Relaxed crystal structures

YOF (P4/nmm), relaxed in r2SCAN0:
{"group": "P4/nmm", "origin": 2, "cell": {"a": 3.817, "c": 5.426}, "sites": [["Y", "2c", 0.25, 0.25, 0.2112], ["O", "2a", 0.75, 0.25, 0], ["F", "2b", 0.75, 0.25, 0.5]]}

LaOF (P4/nmm), relaxed in r2SCAN0:
{"group": "P4/nmm", "origin": 2, "cell": {"a": 4.064, "c": 5.807}, "sites": [["La", "2c", 0.25, 0.25, 0.2151], ["O", "2a", 0.75, 0.25, 0], ["F", "2b", 0.75, 0.25, 0.5]]}

CaClF (P4/nmm), relaxed in r2SCAN0:
{"group": "P4/nmm", "origin": 2, "cell": {"a": 3.86, "c": 6.847}, "sites": [["Ca", "2c", 0.25, 0.25, 0.1928], ["F", "2a", 0.75, 0.25, 0], ["Cl", "2c", 0.25, 0.25, 0.6469]]}

SrClF (P4/nmm), relaxed in r2SCAN0:
{"group": "P4/nmm", "origin": 2, "cell": {"a": 4.111, "c": 6.958}, "sites": [["Sr", "2c", 0.25, 0.25, 0.1997], ["F", "2a", 0.75, 0.25, 0], ["Cl", "2c", 0.25, 0.25, 0.6458]]}

BOF (P41), relaxed in r2SCAN0:
{"group": "P4_1", "cell": {"a": 4.711, "c": 6.599}, "sites": [["B", "4a", 0.2983, 0.9293, 0.098], ["O", "4a", 0.206, 0.1511, 0.2054], ["F", "4a", 0.5672, 0.8508, 0.1248]]}

BOF (I41), relaxed in r2SCAN0:
{"group": "I4_1", "cell": {"a": 9.973, "c": 3.522}, "sites": [["B", "8b", 0.7969, 0.4165, 0.098], ["O", "8b", 0.6695, 0.3856, 0.1947], ["F", "8b", 0.8362, 0.54, 0.1531]]}

BeClF (I-4), relaxed in r2SCAN0:
{"group": "I-4", "cell": {"a": 8.633, "c": 5.65}, "sites": [["Be", "8g", 0.1593, 0.1693, 0.0548], ["Cl", "8g", 0.2491, 0.1442, 0.3884], ["F", "8g", 0.9829, 0.191, 0.0753]]}

BOF (I4/mmm), relaxed in r2SCAN0:
{"group": "I4/mmm", "cell": {"a": 7.769, "c": 5.366}, "sites": [["B", "8h", 0.1634, 0.1634, 0], ["O", "8i", 0.2199, 0, 0], ["F", "8h", 0.2843, 0.2843, 0]]}

BOF (I-4), relaxed in r2SCAN0:
{"group": "I-4", "cell": {"a": 9.021, "c": 4.332}, "sites": [["B", "8g", 0.2412, 0.185, 0.0363], ["O", "8g", 0.2473, 0.1969, 0.347], ["F", "8g", 0.2286, 0.0492, 0.9247]]}

BOF (I4mm), relaxed in r2SCAN0:
{"group": "I4mm", "cell": {"a": 17.289, "c": 4.334}, "sites": [["B", "8c", 0.2251, 0.2251, 0.0363], ["O", "8c", 0.2308, 0.2308, 0.3474], ["F", "8c", 0.1751, 0.1751, 0.9276]]}
